Relaxed point defects in RuZn7Mg24O32 (Pm-3m)

Each is one defect in a periodic cell, named by the atoms that it adds and removes. Nearby atoms may have rearranged, and its site needn't be the most stable one. Unless it was free, the lattice is the bulk crystal's, which may come from another functional.

O in place of one Ru atom (Mg48O65RuZn14, charge -2), loosely relaxed in r2SCAN:
128
Lattice="8.45 8.45 0 8.45 0 -8.45 0 8.45 -8.45" pbc="T T T"
Mg 6.421 8.458 -14.854
O 10.568 10.562 -14.79
Mg 10.566 12.662 -14.789
O 12.682 12.666 -14.788
Mg 12.697 14.789 -14.788
O 14.788 14.761 -14.791
O 8.471 8.462 -14.662
O 8.458 6.318 -12.673
O 6.328 8.448 -12.686
Zn 8.465 8.446 -12.7
O 10.601 8.446 -12.662
O 8.463 10.576 -12.666
Mg 10.569 10.552 -12.684
O 12.686 10.562 -12.67
Zn 8.47 12.67 -12.677
O 10.59 12.669 -12.68
Zn 12.688 12.665 -12.674
O 14.79 12.671 -12.68
Mg 10.566 14.788 -12.665
O 12.685 14.771 -12.681
Mg 14.803 14.791 -12.698
Mg 6.352 4.241 -10.585
O 8.46 4.242 -10.584
O 6.343 6.346 -10.571
Mg 8.452 6.333 -10.577
O 10.568 6.341 -10.555
O 4.236 8.447 -10.586
Mg 6.331 8.446 -10.581
O 8.453 8.445 -10.612
Mg 10.568 8.448 -10.584
O 12.686 8.438 -10.56
Mg 4.217 10.548 -10.565
O 6.343 10.545 -10.569
Mg 8.458 10.556 -10.58
O 10.569 10.551 -10.563
O 14.808 10.589 -10.565
Mg 6.352 12.65 -10.587
O 8.458 12.64 -10.595
Mg 10.565 12.681 -10.564
O 12.687 12.679 -10.576
O 10.578 14.781 -10.571
Mg 12.671 14.793 -10.568
Mg 12.704 10.553 -10.542
Mg 8.457 14.841 -10.495
Mg 10.517 16.896 -10.518
O 8.451 2.245 -8.451
Zn 8.481 4.223 -8.454
O 10.592 4.237 -8.453
Zn 4.209 4.251 -8.451
O 6.326 4.289 -8.452
O 4.231 6.331 -8.453
Mg 6.331 6.347 -8.453
O 8.453 6.293 -8.454
Mg 10.564 6.318 -8.451
O 12.702 6.328 -8.453
O 15.561 7.952 -8.534
O 2.2 8.444 -8.454
Zn 4.185 8.445 -8.453
O 6.284 8.443 -8.453
Ru 8.437 8.442 -8.455
O 10.574 8.447 -8.453
Zn 12.556 8.418 -8.454
Mg 6.328 10.541 -8.452
O 4.228 10.559 -8.453
O 8.454 10.59 -8.453
Mg 10.571 10.58 -8.451
Zn 4.214 12.641 -8.454
O 6.313 12.606 -8.453
Zn 8.483 12.631 -8.462
O 10.595 12.656 -8.454
Mg 6.398 14.617 -8.456
O 8.519 14.567 -8.465
Mg 10.52 14.83 -8.455
Mg 6.401 2.288 -8.447
O 14.41 8.887 -8.356
O 12.633 10.629 -8.447
Mg 4.245 2.109 -6.354
Mg 8.453 2.064 -6.389
Mg 2.06 8.446 -6.393
Mg 8.453 14.853 -6.433
O 6.351 2.171 -6.311
Mg 2.11 4.233 -6.344
O 4.23 4.237 -6.327
Mg 6.349 4.247 -6.315
O 8.463 4.243 -6.325
O 2.121 6.335 -6.336
Mg 4.219 6.346 -6.338
O 6.345 6.348 -6.334
Mg 8.457 6.331 -6.332
O 10.571 6.336 -6.348
O 4.235 8.447 -6.32
Mg 6.331 8.447 -6.325
O 8.453 8.446 -6.298
Mg 10.568 8.448 -6.318
O 12.657 8.443 -6.324
Mg 4.217 10.546 -6.34
O 6.34 10.546 -6.336
Mg 8.452 10.562 -6.327
O 10.559 10.555 -6.342
Mg 6.352 12.653 -6.324
O 8.452 12.65 -6.323
O 4.23 2.12 -4.229
Mg 6.351 2.108 -4.243
Zn 0.018 4.225 -4.237
O 2.134 4.224 -4.227
Zn 4.234 4.22 -4.232
O 6.339 4.224 -4.225
Mg 2.113 6.341 -4.24
O 4.23 6.326 -4.225
Mg 6.355 6.339 -4.209
O 8.463 6.309 -4.24
Zn 4.245 8.443 -4.213
O 6.331 8.443 -4.219
Zn 8.47 8.443 -4.223
O 10.6 8.446 -4.244
Zn 12.685 8.447 -4.241
Mg 6.354 10.548 -4.206
O 8.46 10.583 -4.24
Mg 10.565 10.554 -4.221
O 8.495 8.455 -2.272
Mg 0.011 2.053 -2.063
O 2.12 2.116 -2.115
Mg 2.114 4.215 -2.118
O 4.227 4.215 -2.119
Mg 4.248 6.333 -2.118
O 6.334 6.283 -2.136
Mg 6.448 8.436 -2.022
Mg 2.05 2.046 -0.003

O in place of one Ru atom (Mg48O65RuZn14, charge -4), loosely relaxed in r2SCAN:
128
Lattice="8.45 8.45 0 8.45 0 -8.45 0 8.45 -8.45" pbc="T T T"
Mg 10.534 8.468 -14.82
O 10.584 10.583 -14.79
Mg 12.676 10.554 -14.776
Mg 10.57 12.668 -14.779
O 12.675 12.659 -14.782
O 14.767 14.713 -14.784
Mg 12.705 14.8 -14.777
O 8.522 8.554 -14.611
Mg 6.383 6.372 -12.746
Mg 10.519 6.355 -12.719
Zn 8.421 8.424 -12.695
O 10.582 8.452 -12.674
O 8.451 10.585 -12.67
Mg 10.565 10.552 -12.672
O 12.685 10.566 -12.666
Zn 8.457 12.683 -12.66
O 10.584 12.674 -12.681
Zn 12.694 12.665 -12.666
O 14.791 12.669 -12.68
Mg 10.563 14.793 -12.657
O 12.688 14.777 -12.688
O 8.451 6.328 -12.611
O 6.324 8.454 -12.627
Zn 12.709 8.455 -12.625
O 8.467 4.244 -10.584
Mg 6.351 4.251 -10.599
Mg 8.45 6.328 -10.572
O 6.347 6.351 -10.561
Mg 6.325 8.446 -10.578
O 8.443 8.447 -10.597
Mg 10.535 8.444 -10.607
O 12.554 8.423 -10.605
O 4.234 8.456 -10.585
O 6.331 10.545 -10.564
Mg 8.447 10.545 -10.609
O 10.541 10.544 -10.57
O 14.83 10.635 -10.567
O 8.444 12.591 -10.637
Mg 6.36 12.656 -10.589
O 12.698 12.7 -10.606
O 10.619 14.787 -10.593
Mg 12.693 14.795 -10.601
O 10.551 6.328 -10.55
Mg 2.085 8.447 -10.523
Mg 12.727 10.503 -10.483
Mg 10.558 12.671 -10.544
Mg 8.475 14.861 -10.391
Mg 15.136 8.42 -9.943
O 8.767 14.272 -8.562
O 8.445 2.244 -8.451
Zn 8.47 4.218 -8.456
O 10.581 4.226 -8.451
Zn 4.213 4.283 -8.455
Mg 2.172 6.333 -8.48
O 4.261 6.341 -8.458
Mg 10.55 6.299 -8.45
O 12.658 6.291 -8.451
Mg 6.34 6.353 -8.452
O 2.212 8.438 -8.453
O 6.274 8.444 -8.454
Zn 12.472 8.375 -8.469
Zn 4.188 8.453 -8.453
O 14.137 9.047 -8.458
Mg 6.31 10.532 -8.454
O 8.438 10.534 -8.46
O 4.223 10.562 -8.455
Mg 10.569 10.582 -8.453
Zn 4.21 12.639 -8.452
O 6.3 12.587 -8.458
O 10.645 12.616 -8.452
Mg 6.352 14.603 -8.45
Mg 6.342 2.325 -8.45
O 6.343 4.321 -8.448
O 8.455 6.28 -8.446
Ru 8.421 8.418 -8.45
O 10.537 8.436 -8.445
O 12.531 10.794 -8.447
Zn 8.483 12.477 -8.436
O 15.925 7.656 -8.301
Mg 14.967 8.481 -6.794
Mg 8.416 15.105 -6.83
Mg 8.456 2.096 -6.375
O 2.125 6.363 -6.358
Mg 12.698 10.536 -6.41
Mg 10.528 12.701 -6.37
O 6.356 2.196 -6.329
O 4.23 4.268 -6.299
Mg 6.337 4.261 -6.305
O 8.463 4.254 -6.315
Mg 8.452 6.333 -6.318
O 10.558 6.33 -6.344
Mg 4.222 6.358 -6.317
O 6.348 6.351 -6.339
Mg 6.325 8.446 -6.332
O 8.453 8.434 -6.299
Mg 10.552 8.447 -6.299
O 12.595 8.429 -6.299
O 4.232 8.455 -6.324
O 6.335 10.539 -6.347
Mg 8.448 10.528 -6.298
O 10.544 10.541 -6.333
O 8.445 12.563 -6.31
Mg 6.374 12.654 -6.315
Mg 6.344 2.084 -4.274
O 6.334 8.447 -4.304
Zn 12.703 8.452 -4.268
Zn 8.453 12.705 -4.271
O 4.225 2.125 -4.236
O 2.119 4.231 -4.234
Zn 4.225 4.23 -4.244
O 6.327 4.241 -4.221
O 4.223 6.335 -4.223
O 8.458 6.326 -4.23
Mg 6.356 6.387 -4.166
Zn 8.419 8.439 -4.187
O 10.579 8.448 -4.229
Mg 6.351 10.516 -4.172
O 8.459 10.57 -4.225
Mg 10.562 10.556 -4.233
O 8.531 8.479 -2.239
Mg 0.012 2.091 -2.08
O 2.127 2.126 -2.117
Mg 4.218 2.107 -2.129
Mg 2.114 4.224 -2.129
O 4.224 4.221 -2.125
O 6.339 6.302 -2.092
Mg 4.241 6.367 -2.127
Mg 2.041 2.04 -0.002

O in place of one Ru atom (Mg48O65RuZn14, charge -3, atomic moments summing to 0.9 μB), loosely relaxed in r2SCAN:
128
Lattice="8.45 8.45 0 8.45 0 -8.45 0 8.45 -8.45" pbc="T T T"
Mg 8.459 10.521 -14.835
O 10.576 10.572 -14.789
Mg 10.565 12.667 -14.784
O 12.678 12.668 -14.785
O 14.775 14.746 -14.798
O 8.506 8.487 -14.633
O 8.454 6.32 -12.669
O 6.323 8.448 -12.662
Zn 8.433 8.442 -12.697
O 10.587 8.45 -12.667
O 8.456 10.587 -12.668
Mg 10.563 10.554 -12.68
O 12.68 10.572 -12.671
Zn 8.459 12.686 -12.659
O 10.582 12.676 -12.677
Zn 12.685 12.672 -12.672
O 14.786 12.677 -12.682
Mg 10.554 14.796 -12.655
O 12.68 14.776 -12.684
Mg 14.807 14.811 -12.725
Zn 12.695 8.451 -12.648
Mg 6.348 4.243 -10.59
O 8.462 4.245 -10.587
O 6.347 6.35 -10.572
Mg 8.453 6.33 -10.581
O 10.559 6.336 -10.558
Mg 6.326 8.449 -10.582
O 8.448 8.444 -10.609
Mg 10.557 8.449 -10.598
O 12.621 8.436 -10.597
O 4.235 8.451 -10.586
O 6.336 10.549 -10.565
Mg 8.448 10.556 -10.594
O 10.547 10.552 -10.568
O 14.808 10.617 -10.575
O 8.449 12.627 -10.6
Mg 6.355 12.661 -10.584
Mg 10.558 12.685 -10.553
O 12.687 12.691 -10.592
O 10.592 14.79 -10.574
Mg 12.678 14.795 -10.583
Mg 12.701 10.541 -10.526
Mg 8.456 14.884 -10.402
Mg 14.954 8.444 -10.257
O 8.452 2.243 -8.452
Mg 6.372 2.252 -8.451
Zn 8.473 4.214 -8.454
O 10.585 4.232 -8.452
Zn 4.216 4.257 -8.454
O 6.335 4.286 -8.453
O 4.248 6.333 -8.453
Mg 6.335 6.341 -8.455
O 8.452 6.288 -8.453
Mg 10.559 6.312 -8.451
O 12.669 6.302 -8.453
Mg 2.134 6.363 -8.453
O 2.212 8.443 -8.453
O 6.278 8.443 -8.453
Ru 8.429 8.434 -8.454
O 10.56 8.444 -8.453
Zn 12.52 8.433 -8.454
Zn 4.188 8.451 -8.453
O 14.295 8.898 -8.45
Mg 6.319 10.542 -8.452
O 4.228 10.564 -8.453
O 8.446 10.571 -8.453
Mg 10.568 10.587 -8.453
O 12.573 10.71 -8.453
Zn 4.209 12.644 -8.454
O 6.308 12.61 -8.453
Zn 8.48 12.563 -8.453
O 10.621 12.64 -8.453
O 8.667 14.428 -8.458
Mg 6.344 14.642 -8.456
O 15.916 7.732 -8.445
Mg 14.948 8.445 -6.638
Mg 8.449 14.897 -6.518
Mg 2.073 8.452 -6.383
Mg 12.703 10.543 -6.38
Mg 10.556 12.686 -6.353
O 6.36 2.168 -6.328
O 4.236 4.244 -6.316
Mg 6.348 4.244 -6.316
O 8.462 4.247 -6.319
O 2.137 6.342 -6.333
Mg 4.225 6.347 -6.324
O 6.344 6.348 -6.339
Mg 8.449 6.331 -6.324
O 10.555 6.335 -6.345
Mg 12.688 6.352 -6.335
Mg 6.326 8.447 -6.325
O 8.448 8.444 -6.299
Mg 10.557 8.449 -6.307
O 12.621 8.438 -6.308
O 4.236 8.452 -6.321
O 6.339 10.547 -6.34
Mg 4.22 10.553 -6.333
Mg 8.451 10.555 -6.311
O 10.55 10.551 -6.337
O 8.45 12.627 -6.309
Mg 6.356 12.659 -6.321
Mg 6.348 2.088 -4.264
Zn 12.693 8.452 -4.258
O 4.229 2.123 -4.235
O 2.13 4.226 -4.228
Zn 4.234 4.223 -4.238
O 6.336 4.228 -4.223
Mg 2.102 6.347 -4.25
O 4.23 6.327 -4.222
O 8.455 6.32 -4.233
Mg 6.356 6.363 -4.187
O 6.323 8.448 -4.249
Zn 8.43 8.443 -4.208
O 10.584 8.45 -4.237
Mg 6.348 10.537 -4.19
O 8.456 10.585 -4.236
Mg 10.562 10.555 -4.225
Zn 8.457 12.686 -4.248
O 8.504 8.483 -2.271
Mg 2.072 0.001 -2.072
Mg 0.006 2.071 -2.07
O 2.122 2.122 -2.115
Mg 4.216 2.103 -2.123
Mg 2.114 4.218 -2.121
O 4.227 4.217 -2.123
O 6.329 6.3 -2.112
Mg 4.241 6.352 -2.121
Mg 2.048 2.045 -0.002

Mg in place of one O atom (Mg49O63Ru2Zn14, charge +2), loosely relaxed in r2SCAN:
128
Lattice="8.45 8.45 0 8.45 0 -8.45 0 8.45 -8.45" pbc="T T T"
O 8.449 8.443 -14.768
O 10.555 10.579 -14.771
O 12.663 12.686 -14.78
Mg 14.768 12.683 -14.779
O 14.774 14.787 -14.775
Mg 10.513 8.456 -14.709
Mg 12.642 10.62 -14.73
Mg 16.844 14.789 -14.736
O 8.424 6.34 -12.662
Mg 10.548 6.326 -12.656
O 6.31 8.45 -12.657
O 10.558 8.442 -12.664
Zn 8.441 8.453 -12.662
O 8.439 10.558 -12.672
Mg 10.548 10.563 -12.661
O 12.663 10.57 -12.663
Mg 14.767 10.571 -12.666
O 10.548 12.692 -12.658
Zn 12.651 12.675 -12.675
O 14.759 12.679 -12.67
Zn 16.869 12.679 -12.67
O 12.652 14.809 -12.665
Mg 14.772 14.791 -12.677
Zn 12.663 8.449 -12.635
O 8.423 4.237 -10.559
Mg 10.548 4.243 -10.573
Mg 8.443 6.341 -10.559
O 10.555 6.335 -10.565
Mg 12.672 6.337 -10.562
O 8.45 8.444 -10.602
Mg 10.567 8.44 -10.557
O 12.685 8.445 -10.561
Mg 6.361 8.45 -10.574
Mg 8.456 10.545 -10.57
O 10.56 10.545 -10.567
Mg 12.673 10.553 -10.556
O 14.774 10.575 -10.562
Mg 16.844 10.613 -10.561
Mg 10.55 12.631 -10.571
O 8.451 12.677 -10.552
Mg 14.772 12.673 -10.559
Mg 12.696 14.733 -10.617
O 6.299 6.353 -10.545
Mg 14.784 8.451 -10.545
O 6.318 10.545 -10.547
O 12.652 12.686 -10.54
O 10.553 14.851 -10.501
O 4.076 8.461 -10.449
Mg 2.77 7.766 -9.136
O 8.451 2.132 -8.457
O 10.556 4.236 -8.458
Zn 12.663 4.264 -8.45
O 8.447 6.297 -8.456
Mg 10.565 6.344 -8.46
O 12.683 6.338 -8.454
Ru 0.315 8.439 -8.462
O 6.398 8.433 -8.463
Ru 8.499 8.443 -8.456
O 10.643 8.441 -8.462
Zn 12.728 8.442 -8.456
O 14.85 8.442 -8.455
Mg 10.571 10.514 -8.456
O 12.694 10.543 -8.454
Mg 6.391 10.626 -8.459
O 8.448 10.586 -8.455
Zn 8.371 12.61 -8.457
Mg 10.514 2.191 -8.444
O 6.311 4.241 -8.449
Zn 8.441 4.237 -8.446
Mg 6.359 6.323 -8.448
O 4.073 6.449 -8.436
Mg 14.783 6.353 -8.449
Mg 14.799 10.536 -8.448
O 4.193 10.585 -8.441
O 10.557 12.541 -8.44
Zn 12.677 12.626 -8.445
O 6.318 12.675 -8.449
O 8.399 14.727 -8.425
Zn 4.579 8.699 -8.199
Mg 10.313 14.386 -8.227
O 4.212 4.225 -6.351
Mg 8.455 6.329 -6.354
O 10.559 6.333 -6.355
O 6.317 6.352 -6.354
Mg 10.568 8.444 -6.387
O 12.691 8.446 -6.355
Mg 14.798 8.451 -6.362
O 6.317 10.546 -6.354
Mg 12.687 10.545 -6.354
O 6.337 2.111 -6.338
Mg 8.441 2.114 -6.336
Mg 6.33 4.22 -6.336
O 8.438 4.228 -6.341
Mg 10.548 4.239 -6.337
O 2.078 6.28 -6.292
Mg 4.197 6.328 -6.315
Mg 12.673 6.344 -6.347
Mg 6.388 8.44 -6.272
O 8.445 8.444 -6.314
O 4.192 8.458 -6.312
Mg 8.445 10.554 -6.346
O 10.559 10.552 -6.348
Mg 10.559 12.602 -6.274
O 8.439 12.666 -6.345
O 10.557 8.46 -4.359
Mg 10.55 6.33 -4.269
Zn 8.37 8.443 -4.291
Zn 12.677 8.455 -4.273
Mg 10.558 10.625 -4.298
O 4.212 2.098 -4.224
Mg 6.33 2.112 -4.229
O 2.1 4.225 -4.224
Zn 4.226 4.232 -4.215
O 6.326 4.223 -4.226
Zn 8.43 4.222 -4.227
O 4.216 6.337 -4.227
Mg 6.322 6.326 -4.217
O 8.45 6.348 -4.223
O 6.317 8.45 -4.222
O 8.438 10.555 -4.234
Mg 10.312 8.672 -2.514
O 2.078 2.157 -2.169
O 8.399 8.475 -2.172
Mg 4.197 2.131 -2.121
O 4.216 4.221 -2.112
Mg 6.321 4.231 -2.123
O 6.334 6.333 -2.116
Mg 8.424 6.346 -2.104

Mg in place of one O atom (Mg49O63Ru2Zn14, charge -2), loosely relaxed in r2SCAN:
128
Lattice="8.45 8.45 0 8.45 0 -8.45 0 8.45 -8.45" pbc="T T T"
Mg 10.53 8.449 -14.784
Mg 8.476 10.491 -14.802
O 12.676 12.727 -14.757
Mg 14.793 12.716 -14.777
O 14.784 14.801 -14.782
Mg 8.441 6.415 -14.745
O 10.59 10.627 -14.718
Mg 12.653 10.68 -14.665
O 8.334 8.456 -14.546
Zn 8.434 4.234 -12.669
Mg 6.34 6.355 -12.681
Mg 6.333 10.555 -12.676
Mg 10.54 10.565 -12.656
Mg 14.787 10.569 -12.656
O 10.547 12.672 -12.682
Zn 12.658 12.675 -12.677
O 14.782 12.685 -12.666
O 12.676 14.752 -12.73
O 8.431 6.301 -12.623
Mg 10.552 6.327 -12.641
O 10.543 8.445 -12.636
O 6.28 8.453 -12.623
Zn 8.418 8.459 -12.611
Zn 12.65 8.453 -12.591
O 8.437 10.604 -12.638
O 12.672 10.606 -12.624
O 4.115 8.387 -10.732
Mg 12.702 14.657 -10.7
Mg 10.551 4.236 -10.569
Mg 12.678 6.341 -10.559
O 8.417 8.448 -10.595
Mg 10.546 8.446 -10.551
O 12.662 8.453 -10.567
O 10.546 10.55 -10.554
Mg 8.43 10.563 -10.56
O 12.677 12.628 -10.582
O 8.442 12.682 -10.554
Mg 10.544 12.656 -10.581
Mg 14.79 12.655 -10.55
O 10.621 14.716 -10.643
O 8.429 4.229 -10.547
O 6.305 6.331 -10.548
Mg 8.422 6.334 -10.539
O 10.548 6.342 -10.546
Mg 6.254 8.449 -10.535
Mg 14.779 8.456 -10.546
O 6.313 10.566 -10.547
Mg 12.675 10.563 -10.547
O 14.775 10.575 -10.548
Mg 16.869 10.558 -10.545
Mg 3.029 7.789 -9.189
O 8.512 2.091 -8.455
O 10.544 4.243 -8.455
O 4.098 6.184 -8.505
Mg 6.274 6.343 -8.451
O 8.42 6.294 -8.453
Mg 10.54 6.34 -8.457
Ru 0.687 8.358 -8.481
Ru 8.485 8.449 -8.456
O 10.681 8.442 -8.461
Mg 10.55 10.526 -8.453
Mg 6.374 10.663 -8.458
Zn 8.408 12.666 -8.455
O 6.352 4.209 -8.448
Zn 8.453 4.18 -8.446
Zn 12.684 4.343 -8.449
O 12.67 6.338 -8.449
Mg 14.831 6.409 -8.448
O 6.392 8.461 -8.429
Zn 12.713 8.459 -8.445
O 14.703 8.457 -8.449
Mg 14.837 10.503 -8.443
Mg 2.169 10.569 -8.442
O 8.431 10.596 -8.45
O 12.669 10.583 -8.448
O 4.281 10.849 -8.423
O 10.51 12.549 -8.43
Zn 12.682 12.625 -8.45
O 6.373 12.737 -8.447
O 8.444 14.738 -8.419
Mg 10.401 14.456 -8.215
Zn 4.492 8.905 -8.019
O 8.436 4.214 -6.353
O 6.311 6.336 -6.354
Mg 8.431 6.312 -6.367
O 10.547 6.339 -6.367
Mg 10.557 8.448 -6.383
O 10.553 10.553 -6.354
Mg 6.351 0.009 -6.346
Mg 4.241 2.111 -6.344
O 6.337 2.113 -6.342
Mg 2.108 4.167 -6.267
O 4.224 4.209 -6.327
Mg 6.335 4.206 -6.343
Mg 10.541 4.234 -6.338
Mg 4.199 6.344 -6.322
Mg 12.679 6.351 -6.343
Mg 6.353 8.441 -6.276
O 8.428 8.452 -6.329
O 12.67 8.454 -6.322
O 6.323 10.583 -6.337
Mg 8.432 10.585 -6.347
O 8.441 12.683 -6.339
O 2.12 6.219 -6.219
O 4.245 8.471 -6.101
Zn 8.359 8.448 -4.357
O 10.519 8.466 -4.365
O 8.441 6.302 -4.27
Mg 10.549 6.322 -4.264
Zn 12.654 8.451 -4.267
O 8.439 10.621 -4.272
Mg 10.56 10.617 -4.283
O 4.222 2.139 -4.247
O 2.105 4.227 -4.212
Zn 4.228 4.232 -4.213
O 6.336 4.227 -4.226
Zn 8.436 4.228 -4.225
O 4.223 6.31 -4.195
Mg 6.33 6.339 -4.213
O 6.281 8.454 -4.248
Mg 10.222 8.648 -2.455
O 8.265 8.505 -2.439
O 2.107 2.2 -2.222
Mg 4.195 2.105 -2.117
O 4.226 4.251 -2.127
Mg 6.337 4.257 -2.118
O 6.338 6.347 -2.107
Mg 8.491 6.431 -2.086

Mg in place of one O atom (Mg49O63Ru2Zn14, charge +1, atomic moments summing to 0.9 μB), loosely relaxed in r2SCAN:
128
Lattice="8.45 8.45 0 8.45 0 -8.45 0 8.45 -8.45" pbc="T T T"
O 8.472 8.439 -14.777
Mg 8.456 10.549 -14.801
O 10.576 10.587 -14.763
O 12.666 12.708 -14.763
Mg 14.777 12.696 -14.779
O 14.781 14.794 -14.782
Mg 8.409 6.347 -14.748
Mg 10.558 8.453 -14.739
Mg 12.652 10.666 -14.684
O 8.426 6.338 -12.665
Mg 10.548 6.328 -12.658
O 6.326 8.45 -12.677
O 10.542 8.442 -12.662
Zn 8.437 8.451 -12.677
O 8.439 10.556 -12.678
Mg 10.543 10.559 -12.661
Mg 14.776 10.57 -12.653
O 10.541 12.686 -12.664
Zn 12.654 12.679 -12.671
O 14.771 12.681 -12.669
Zn 16.872 12.681 -12.669
O 12.656 14.786 -12.691
Mg 14.78 14.796 -12.687
Zn 12.665 8.448 -12.606
O 12.666 10.587 -12.642
Mg 12.708 14.693 -10.657
Mg 8.409 2.152 -10.552
O 8.425 4.235 -10.561
Mg 10.548 4.241 -10.571
O 6.3 6.342 -10.557
Mg 8.431 6.342 -10.558
O 10.548 6.338 -10.562
Mg 12.672 6.338 -10.561
O 4.089 8.431 -10.617
Mg 6.311 8.447 -10.568
O 8.426 8.443 -10.602
Mg 10.548 8.442 -10.558
O 12.67 8.447 -10.566
O 6.315 10.549 -10.555
Mg 8.441 10.541 -10.575
O 10.547 10.545 -10.566
O 14.781 10.568 -10.555
Mg 10.546 12.635 -10.573
O 8.447 12.672 -10.563
O 12.656 12.659 -10.564
Mg 14.78 12.662 -10.554
Mg 14.792 8.448 -10.529
Mg 12.67 10.556 -10.55
O 10.575 14.826 -10.525
Mg 2.913 7.744 -9.158
O 8.473 2.124 -8.461
O 10.542 4.239 -8.457
Zn 12.665 4.293 -8.451
O 4.085 6.28 -8.469
Mg 6.309 6.329 -8.451
O 8.423 6.297 -8.456
Mg 10.546 6.343 -8.459
O 12.669 6.334 -8.452
Mg 14.79 6.369 -8.451
Ru 0.389 8.411 -8.489
O 6.314 8.445 -8.45
Ru 8.453 8.441 -8.457
O 10.609 8.442 -8.461
Zn 12.708 8.446 -8.453
O 14.758 8.444 -8.454
Mg 10.554 10.519 -8.455
Mg 6.385 10.643 -8.464
O 8.434 10.583 -8.454
O 12.674 10.559 -8.451
Zn 8.379 12.616 -8.46
Mg 10.559 2.161 -8.447
O 6.326 4.222 -8.45
Zn 8.436 4.223 -8.449
Mg 14.805 10.523 -8.447
O 4.255 10.725 -8.444
O 10.519 12.542 -8.441
Zn 12.672 12.632 -8.446
O 6.34 12.699 -8.449
O 8.406 14.715 -8.432
Mg 10.333 14.411 -8.244
Zn 4.491 8.844 -8.056
Mg 8.44 6.325 -6.358
O 10.546 6.334 -6.355
Mg 10.552 8.445 -6.381
Mg 14.803 8.452 -6.375
Mg 12.684 10.548 -6.351
O 6.343 2.106 -6.342
O 4.212 4.213 -6.335
Mg 6.331 4.213 -6.34
O 8.438 4.221 -6.343
Mg 10.543 4.239 -6.341
O 2.091 6.274 -6.29
Mg 4.201 6.322 -6.318
O 6.315 6.343 -6.349
Mg 12.669 6.35 -6.344
Mg 6.383 8.435 -6.254
O 8.431 8.446 -6.317
O 12.673 8.448 -6.341
O 6.317 10.558 -6.341
Mg 8.437 10.559 -6.341
O 10.549 10.553 -6.347
Mg 10.556 12.608 -6.277
O 8.438 12.669 -6.337
O 4.253 8.455 -6.173
O 10.522 8.459 -4.356
Mg 10.546 6.327 -4.264
Zn 8.38 8.44 -4.283
Zn 12.673 8.453 -4.267
Mg 10.557 10.622 -4.292
O 4.213 2.114 -4.236
Mg 6.331 2.109 -4.236
O 2.093 4.226 -4.223
Zn 4.227 4.231 -4.217
O 6.333 4.222 -4.227
Zn 8.43 4.217 -4.232
O 4.216 6.324 -4.215
Mg 6.323 6.327 -4.212
O 8.447 6.337 -4.227
O 6.34 8.451 -4.199
O 8.438 10.563 -4.231
Mg 10.335 8.656 -2.487
O 2.091 2.161 -2.176
O 8.408 8.468 -2.184
Mg 4.202 2.13 -2.127
O 4.216 4.234 -2.125
Mg 6.323 4.236 -2.123
O 6.339 6.335 -2.114
Mg 8.441 6.347 -2.103
